Relaxed structures: amorphous Ge24Sb8S50Te18

A learned potential made each cell by melting and quenching, and DFT then relaxed it at 0 K.

A cell of the glass, with its volume free (24 Ge, 50 S, 8 Sb and 18 Te atoms), relaxed in r2SCAN+rVV10:
100
Lattice="14.2551 0 0 0 14.2551 0 0 0 14.2551" pbc="T T T"
S 10.407 4.935 0.114
S 4.653 2.15 0.237
Ge 11.659 6.786 0.322
S 11.04 1.463 0.384
Ge 2.428 2.498 0.396
Ge 5.347 4.272 0.404
S 0.263 9.898 0.527
Te 10.023 12.128 0.71
S 6.324 9.524 0.945
S 3.922 5.823 1.237
Ge 11.42 3.43 1.39
S 13.604 3.779 1.497
Ge 4.543 10.724 1.542
S 7.136 4.435 1.691
Ge 10.304 0.126 2.044
S 12.333 7.092 2.45
S 8.895 8.078 2.434
S 3.287 9.132 2.496
S 2.224 2.76 2.646
Te 11.76 11.046 2.73
Sb 7.776 10.298 2.77
Sb 0.927 9.912 2.898
Te 5.434 12.73 2.941
S 8.462 1.01 2.955
Te 1.36 12.736 3.027
Ge 3.06 4.792 3.054
Ge 10.893 8.609 3.19
Sb 6.249 6.177 3.273
S 10.656 3.678 3.436
S 12.012 0.053 3.498
S 1.418 6.204 3.655
S 4.632 4.795 4.587
S 6.431 9.319 4.672
Sb 12.079 2.176 4.759
S 7.952 5.422 4.896
Ge 8.697 0.707 5.182
S 10.667 8.595 5.448
Ge 12.717 11.155 5.479
Sb 5.468 11.416 5.5
Te 9 12.388 5.489
Te 0.334 13.217 5.53
S 12.95 5.964 5.648
Te 6.635 2.257 5.735
Te 2.975 10.171 5.676
Ge 0.903 5.577 5.754
S 1.29 3.394 5.935
S 10.242 1.845 6.335
Ge 12.547 7.966 6.517
S 14.076 9.553 6.477
Sb 8.012 7.189 6.603
Te 4.626 0.771 6.822
S 1.989 6.917 7.183
Te 11.036 12.188 7.304
Te 2.226 12.172 7.386
S 9.602 5.529 7.594
S 5.794 6.434 7.6
Ge 0.957 2.944 8.145
S 13.154 3.868 8.455
S 5.227 9.874 8.539
S 0.944 0.851 8.571
S 12.183 8.089 8.693
Te 7.405 13.162 9.04
Ge 5.799 1.155 9.149
Te 7.255 3.263 9.114
Ge 2.076 5.982 9.218
Ge 10.422 6.821 9.165
S 2.639 3.858 9.311
Ge 5.416 7.736 9.319
S 9.003 8.563 9.475
S 13.364 12.04 9.606
Ge 13.093 4.832 10.437
S 3.574 7.137 10.442
Sb 5.397 11.414 10.421
S 0.394 6.435 10.634
S 10.805 0.34 10.913
S 10.997 5.513 10.876
Ge 7.306 8.135 10.881
S 4.796 1.348 11.152
S 10.054 11.343 11.223
Ge 11.897 12.629 11.173
Ge 8.998 13.305 11.182
S 2.241 13.201 11.263
S 1.421 9.794 11.364
Ge 0.51 11.811 11.38
Te 1.022 1.011 11.524
Ge 6.315 2.979 11.555
S 6.863 10.14 11.868
S 13.065 3.27 12.079
S 5.51 4.917 12.479
Te 8.093 6.78 12.937
S 13.215 12.313 12.942
Te 8.258 2.281 13.138
Te 10.313 8.549 13.239
S 2.007 4.28 13.348
Te 7.571 13.921 13.284
S 13.636 6.626 13.527
Sb 2.321 9.301 13.627
Ge 14.079 4.453 13.689
S 3.462 11.498 14.013
S 1.13 0.832 14.072

A cell of the glass, with its volume free (24 Ge, 50 S, 8 Sb and 18 Te atoms), relaxed in r2SCAN+rVV10:
100
Lattice="14.3982 0 0 0 14.3982 0 0 0 14.3982" pbc="T T T"
Te 12.14 6.822 0.067
S 8.556 12.086 0.391
S 7.387 6.063 0.67
Ge 10.443 10.994 0.867
Ge 2.468 0.524 0.967
Ge 5.064 8.208 1.112
S 13.986 9.618 1.136
S 2.091 12.696 1.086
Ge 9.15 4.807 1.279
S 1.493 6.588 1.309
S 3.606 9.878 1.305
S 12.038 12.497 1.525
S 4.471 1.183 1.615
Sb 8.8 0.868 1.677
S 0.838 1.625 1.977
S 7.863 3.103 1.966
Te 3.754 6.089 2.102
S 10.21 9.307 2.264
S 5.72 12.555 2.381
Ge 12.154 6 2.515
S 6.601 9.011 2.518
Ge 0.462 8.12 2.569
S 13.179 3.998 2.75
Ge 4.99 10.522 2.995
Sb 0.014 11.202 2.964
S 10.819 1.205 3.068
S 10.004 5.797 3.126
Ge 11.185 13.453 3.413
Ge 4.658 14.231 3.424
Te 6.282 4.874 3.945
S 13.113 7.446 3.881
Ge 1.674 1.487 4.044
S 1.498 9.421 4.015
S 9.26 12.466 3.967
S 3.098 3.17 4.164
Ge 9.942 10.33 4.279
S 2.612 13.858 4.381
Ge 13.573 3.802 4.933
Te 6.31 0.919 5.057
Te 12.514 10.499 5.157
Te 4.769 6.74 5.314
S 14.26 1.697 5.368
Te 12.796 13.234 5.439
Te 4.331 10.522 5.499
S 0.734 5.231 5.588
Te 8.514 8.596 5.752
S 11.617 4.018 6.008
Sb 4.657 3.043 6.068
Sb 8.489 4.923 6.066
Ge 9.764 1.136 6.603
Te 6.351 12.282 6.594
S 8.142 2.873 7.29
Te 6.598 6.595 7.474
Sb 1.571 11.396 7.542
S 3.074 1.676 7.554
Ge 7.89 10.386 7.569
Ge 0.156 5.471 7.739
S 1.194 8.946 7.657
Ge 11.959 3.269 8.131
Te 12.935 7.495 8.245
Te 10.061 11.666 8.18
Te 8.392 13.858 8.324
S 11.389 1.198 8.383
S 2.301 5.821 8.443
Te 10.328 6.462 8.472
S 14.104 3.505 8.664
S 3.515 11.097 8.948
Sb 3.162 8.588 9.109
S 14.322 12.427 9.142
S 5.475 3.797 9.32
Ge 3.844 2.276 9.522
S 10.725 4.41 9.628
Te 7.043 9.11 9.748
S 4.766 0.446 10.448
Ge 2.242 5.19 10.62
S 2.215 2.995 10.899
S 8.186 2.011 10.967
Ge 0.288 11.52 11.116
S 13.981 9.426 11.159
S 7.587 5.651 11.281
Te 6.887 11.366 11.281
Ge 5.611 4.673 11.377
S 0.557 6.185 11.611
S 3.996 6.183 11.614
S 10.226 13.352 11.659
Ge 6.186 1.448 11.831
Sb 1.713 8.411 11.84
S 2.429 11.677 11.854
Ge 8.921 0.547 12.479
Ge 9.128 11.65 12.632
S 13.748 12.755 12.75
S 5.341 3.153 12.988
Sb 7.917 7.35 13.076
S 2.171 0.725 13.186
S 10.765 10.184 13.184
S 6.909 14.299 13.291
S 5.694 8.383 13.35
Ge 1.476 13.005 13.352
Te 10.987 4.36 13.903
S 10.189 1.388 14.105

A cell of the glass, with its volume free (24 Ge, 50 S, 8 Sb and 18 Te atoms), relaxed in r2SCAN+rVV10:
100
Lattice="14.1835 0 0 0 14.1835 0 0 0 14.1835" pbc="T T T"
S 4.845 4.896 0.146
Sb 10.238 11.113 0.089
S 11.056 8.716 0.286
Sb 0.382 6.586 0.43
S 7.824 6.978 0.868
Ge 8.915 1.682 1.069
S 11.059 5.251 1.12
Ge 8.843 5.078 1.395
S 1.557 3.816 1.545
Te 12.395 12.335 1.461
Ge 2.823 12.809 1.45
S 2.465 7.211 1.61
Ge 3.295 5.169 1.744
Ge 9.372 8.381 1.716
S 8.638 10.465 1.919
S 4.976 12.205 1.953
S 7.254 0.614 2.143
Sb 13.226 9.559 2.153
S 10.722 1.962 2.318
Te 1.808 10.355 2.697
Ge 11.63 6.033 3.136
S 13.668 6.778 3.116
Te 13.905 1.117 3.406
S 8.115 4.459 3.42
Te 2.291 0.309 3.547
S 4.54 4.893 3.562
Te 6.17 8.808 3.597
S 10.134 7.635 3.684
Ge 9.84 3.188 3.976
Sb 4.739 11.226 4.223
Ge 7.262 0.761 4.398
S 5.421 1.935 4.823
S 11.506 4.435 4.768
Sb 10.559 13.023 4.867
Te 1.113 11.702 5.031
Te 7.249 12.364 5.122
S 2.619 7.409 5.169
S 1.506 3.893 5.33
Ge 3.254 5.294 5.345
S 10.651 10.578 5.346
S 9.033 1.731 5.484
S 6.167 7.759 5.761
Te 13.014 14.171 5.772
Te 13.687 9.628 5.893
S 4.153 13.213 6.617
Sb 8.453 7.886 6.717
Ge 4.848 1.097 6.824
S 4.819 4.902 6.943
S 13.556 6.399 6.909
Ge 0.48 4.529 7.226
Sb 1.327 7.915 7.213
S 9.858 13.251 7.274
Te 4.402 9.901 7.478
Ge 10.132 11.048 7.478
S 2.95 1.826 7.701
Ge 5.971 12.164 7.721
S 13.448 2.795 7.909
S 8.212 9.997 8.016
S 6.636 1.394 8.14
Ge 3.604 3.804 8.442
S 7.538 6.346 8.434
S 10.147 3.858 8.644
Te 2.291 11.412 8.604
S 1.85 5.057 8.923
S 10.972 7.412 8.914
Ge 9.458 5.839 9.405
Te 11.828 10.414 9.353
Te 13.287 12.735 9.37
Ge 12.156 3.539 9.612
Ge 5.645 1.537 10.142
S 4.627 3.513 10.413
S 4.519 13.818 10.38
S 8.723 12.751 10.639
S 5.58 10.46 10.719
S 1.293 1.039 10.755
S 11.791 1.715 10.832
S 13.153 5.12 10.825
Te 1.802 9.87 10.797
S 5.743 6.671 11.342
Sb 11.675 7.055 11.254
S 7.322 1.916 11.579
S 9.524 5.924 11.634
Ge 7.351 11.345 11.706
Ge 2.873 14.075 11.924
Ge 13.59 1.004 12.024
Te 1.918 6.351 12.098
Ge 6.111 8.73 12.051
Te 12.945 12.678 12.184
Ge 8.081 14.135 12.284
S 8.254 9.4 12.355
Te 2.601 11.679 12.9
Ge 4.248 6.655 13.057
S 6.733 12.731 13.363
Ge 1.816 3.029 13.509
S 9.812 0.38 13.654
S 13.881 2.031 13.934
S 4.826 8.675 13.884
Te 3.733 0.952 14.104
S 8.197 3.506 14.16
S 0.107 9.049 14.158

A cell of the glass, with its volume free (24 Ge, 50 S, 8 Sb and 18 Te atoms), relaxed in r2SCAN+rVV10:
100
Lattice="14.4578 0 0 0 14.4578 0 0 0 14.4578" pbc="T T T"
Te 4.648 4.905 0.354
S 3.677 11.432 0.565
Sb 10.151 4.147 0.681
S 12.618 4.193 0.668
Te 4.996 2.238 0.997
S 11.091 8.072 1.014
S 8.696 10.751 1.091
S 1.014 8.961 1.24
S 9.812 1.769 1.346
Ge 13.932 10.551 1.515
S 7.573 7.202 1.623
Sb 2.312 1.783 1.745
S 0.193 12.639 1.786
S 6.692 13.726 1.934
Ge 9.143 8.729 1.955
Ge 2.396 12.417 2.063
S 4.141 7.913 2.297
Ge 7.748 11.905 2.725
S 2.275 4.844 2.932
Ge 2.387 9.134 2.985
S 3.095 14.287 3.01
S 10.024 4.664 3.125
Ge 11.813 8.377 3.136
Ge 9.696 2.51 3.446
S 13.092 6.595 3.442
S 12.825 10.329 3.448
S 13.784 3.175 3.795
S 6.29 10.593 3.812
Ge 3.4 6.537 3.891
S 2.614 11.131 3.88
Ge 7.374 0.01 3.953
S 9.787 8.602 4.093
S 9.116 13.058 4.098
S 7.604 2.193 4.216
Ge 1.2 3.979 4.716
S 1.975 7.972 4.855
S 10.954 1.468 5.006
S 5.031 5.615 5.071
S 2.365 2.192 5.442
S 5.878 13.99 5.542
Ge 12.49 2.953 5.59
S 0.258 13.642 5.557
Ge 13.034 6.368 5.653
Ge 6.072 11.769 5.717
S 11.461 4.837 6.269
S 11.74 11.732 6.452
S 12.523 8.277 6.602
Ge 0.858 1.033 6.651
Te 0.756 5.483 6.715
Sb 5.334 7.465 6.695
S 7.823 10.99 6.855
Te 3.878 11.163 6.949
Te 8.144 7.119 7.048
Ge 13.727 12.445 7.194
S 13.534 2.152 7.41
S 0.618 10.733 7.726
S 9.373 14.245 7.863
Sb 4.288 3.826 8.071
Te 7.546 3.758 8.263
Ge 10.977 12.741 8.295
S 2.037 0.211 8.369
Ge 8.093 12.496 8.452
S 4.417 6.265 8.667
Sb 11.444 7.288 8.664
S 12.957 13.456 9.061
S 2.032 3.891 9.251
Ge 4.898 11.482 9.314
S 6.23 13.314 9.294
S 13.329 5.853 9.463
Sb 7.335 6.171 9.623
S 9.716 11.431 9.634
Ge 1.863 1.813 9.914
S 6.051 9.664 9.959
Te 5.789 2.553 10.07
Sb 0.477 10.686 10.18
S 12.246 9.032 10.29
S 1.361 8.423 10.466
Te 10.69 3.25 10.574
Ge 13.809 7.513 10.894
Te 2.949 12.149 10.923
S 0 1.551 11.159
Te 9.799 5.791 11.201
S 3.329 1.481 11.592
Ge 6.531 9.993 12.148
Te 8.908 1.943 12.28
Te 10.246 14.062 12.334
Te 8.86 8.762 12.407
Te 13.665 12.71 12.653
Ge 1.484 1.954 12.807
Sb 13.397 4.402 12.806
Te 6.643 12.397 12.918
Te 6.729 5.019 12.953
S 13.601 6.885 13.008
S 5.321 8.65 13.492
Ge 4.085 13.108 13.497
S 1.308 4.003 13.602
Te 12.496 10.514 13.787
Ge 7.163 7.418 13.87
Te 12.337 0.208 14.053
S 1.337 0.414 14.383

A cell of the glass, with its volume free (24 Ge, 50 S, 8 Sb and 18 Te atoms), relaxed in r2SCAN+rVV10:
100
Lattice="14.3188 0 0 0 14.3188 0 0 0 14.3188" pbc="T T T"
Sb 5.318 1.104 0.181
S 11.917 5.061 0.159
Ge 7.883 12.595 0.277
S 0.327 12.963 0.34
Te 6.148 5.217 0.364
Ge 2.151 11.65 0.451
Te 13.166 1.644 0.555
Ge 2.714 7.879 0.619
S 1.393 9.664 1.107
Te 4.053 3.228 1.576
Sb 11.004 10.024 1.554
Ge 12.669 3.826 1.887
Te 7.568 0.687 1.963
S 9.93 7.091 1.97
S 3.533 12.481 2.01
Sb 9.172 4.736 2.374
Te 3.706 6.698 2.614
S 0.237 4.803 2.659
S 13.06 10.802 2.73
S 1.35 1.307 3.024
S 11.186 3.776 3.522
S 12.252 0.001 3.607
S 9.786 12.051 3.737
Sb 2.417 11.31 3.948
Ge 9.143 7.602 3.988
Sb 4.23 1.996 4.128
Ge 1.02 3.274 4.089
Ge 11.972 12.17 4.102
Te 6.492 13.39 4.055
S 7.64 9.271 4.167
S 4.504 10.091 4.263
S 8.309 5.642 4.541
Te 1.571 7.561 4.559
S 6.496 2.929 4.699
Sb 0.018 0.304 4.861
S 2.918 3.928 5.044
S 10.814 8.667 5.079
Ge 9.333 10.331 5.125
S 13.886 2.587 5.648
Ge 7.144 1.005 5.656
Ge 3.715 8.537 5.677
S 5.358 7.011 5.904
Te 3.276 13.128 6.025
S 9.327 0.715 6.105
S 12.775 11.684 6.146
S 11.325 5.505 6.416
Te 14.195 8.242 6.909
S 9.102 11.247 7.149
S 5.763 1.13 7.418
S 8.404 3.81 7.408
Te 13.462 5.668 7.498
S 3.211 9.707 7.519
Ge 11.266 11.103 7.758
Ge 9.53 1.99 7.926
S 8.273 7.278 7.909
Ge 9.705 5.522 7.97
S 2.457 6.081 8.021
Ge 6.098 6.647 8.008
Sb 1.334 13.68 8.022
S 11.685 2.292 8.453
S 5.738 4.517 8.592
S 0.624 11.422 8.728
S 2.56 2.763 8.833
Te 11.812 8.77 8.796
Ge 3.163 8.009 8.942
Ge 6.618 0.42 9.326
Ge 3.626 4.687 9.291
S 11.471 12.671 9.377
S 3.188 13.626 9.646
S 5.282 7.901 9.67
S 6.452 12.554 9.657
S 8.745 0.978 9.762
S 10.389 5.458 10.083
Ge 13.46 12.095 10.248
Ge 11.467 3.517 10.32
Ge 3.357 1.381 10.403
S 1.785 8.377 10.633
S 5.524 1.706 10.818
Te 9.881 9.116 10.818
S 14.065 14.068 11.137
Sb 8.357 12.26 11.239
S 13.456 3.903 11.264
S 3.552 4.995 11.514
S 13.602 10.521 11.795
S 10.525 2.48 12.059
Ge 2.713 6.987 12.111
Ge 11.547 10.111 12.564
Te 6.509 10.587 12.628
S 2.829 12.013 12.657
Te 2.252 1.759 12.757
Te 8.001 6.528 12.833
Ge 1.276 13.651 12.751
S 7.768 14.079 12.841
Ge 12.319 3.294 13.127
S 4.226 8.153 13.299
Te 7.341 2.924 13.65
S 1.279 6.574 13.746
Te 10.748 12.223 14.014
S 12.143 8.681 14.152
Te 7.946 8.857 14.258

A cell of the glass, with its volume free (24 Ge, 50 S, 8 Sb and 18 Te atoms), relaxed in r2SCAN+rVV10:
100
Lattice="14.2148 0 0 0 14.2148 0 0 0 14.2148" pbc="T T T"
Ge 8.28 9.082 0.039
Te 5.37 1.183 0.116
Sb 1.574 5.372 0.527
Ge 11.206 10.692 0.523
Ge 8.417 12.659 0.783
Ge 0.479 11.304 0.897
Te 11.759 3.827 0.953
S 2.084 3.006 1.055
Ge 3.621 9.911 1.08
S 10.637 12.764 1.118
S 5.516 4.757 1.22
S 8.614 7.334 1.365
S 4.873 8.102 1.512
S 7.578 10.661 1.481
S 1.525 9.436 1.643
Ge 4.219 2.944 1.671
Te 13.407 5.858 1.898
S 11.622 9.244 2.129
S 4.298 11.746 2.105
Ge 13.99 0.294 2.58
S 13.732 12.128 2.682
Te 7.196 14.117 2.659
S 8.496 1.918 2.771
S 2.246 0.145 2.883
Sb 9.491 8.67 3.248
S 4.385 2.807 3.901
Sb 2.712 11.915 4.026
S 10.605 6.62 4.056
S 0.735 3.241 4.174
Ge 2.438 1.781 4.399
Sb 10.061 1.017 4.471
Te 13.874 8.938 4.496
S 11.309 3.125 4.704
S 13.335 0.097 4.898
Ge 13.295 2.255 5.318
Te 3.714 9.249 5.285
Te 1.75 7.307 5.386
Te 7.516 11.723 5.543
Ge 12.092 7.301 5.573
Te 10.726 11.462 5.685
Te 4.866 12.798 5.742
S 8.484 4.766 6.14
S 13.304 5.532 6.081
S 7.81 8.185 6.094
S 8.524 1.069 6.448
Te 2.492 0.592 6.715
S 5.136 6.15 6.705
Te 0.01 11.113 6.86
S 5.532 2.442 6.969
Ge 7.701 2.972 7.189
Ge 7.304 6.347 7.206
S 2.367 4.458 7.277
Ge 7.317 9.934 7.452
S 13.388 2.678 7.556
S 11.154 7.675 7.563
Ge 4.543 4.277 7.723
Te 10.835 13.296 7.824
Sb 3.446 10.564 7.859
Ge 1.393 2.557 7.982
Ge 0.214 8.325 8.106
Ge 12.241 5.305 8.205
Sb 11.037 10.26 8.249
Te 13.603 13.263 8.597
S 5.538 9.552 8.719
S 2.401 8.606 9.131
S 8.757 10.131 9.134
S 8.352 3.017 9.343
S 0.054 5.937 9.406
S 7.758 6.6 9.371
Te 6.685 13.64 9.523
S 4.848 4.343 9.921
Te 2.267 13.817 10.135
Ge 7.051 4.635 10.176
S 13.296 9.211 10.185
Te 1.54 2.267 10.538
S 10.372 14.151 10.835
Ge 1.328 9.791 10.989
S 11.849 3.176 11.14
Te 4.716 12.808 11.145
Ge 13.669 7.191 11.171
Sb 8.206 0.737 11.88
Sb 0.062 12.714 11.964
S 11.817 6.567 12.217
Ge 11.473 1.258 12.267
S 1.192 7.901 12.337
S 7.557 4.62 12.355
S 4.208 6.272 12.435
S 4.474 2.659 12.593
S 7.051 8.375 12.56
S 0.551 4.548 12.656
Ge 12.519 4.504 12.808
S 7.673 12.747 12.923
S 13.405 0.493 13.127
S 9.999 9.847 13.074
S 3.892 9.909 13.066
Ge 5.474 4.565 13.214
Ge 5.06 8.033 13.491
S 13.159 10.556 13.629
S 9.977 1.609 13.822
S 1.758 12.612 13.868
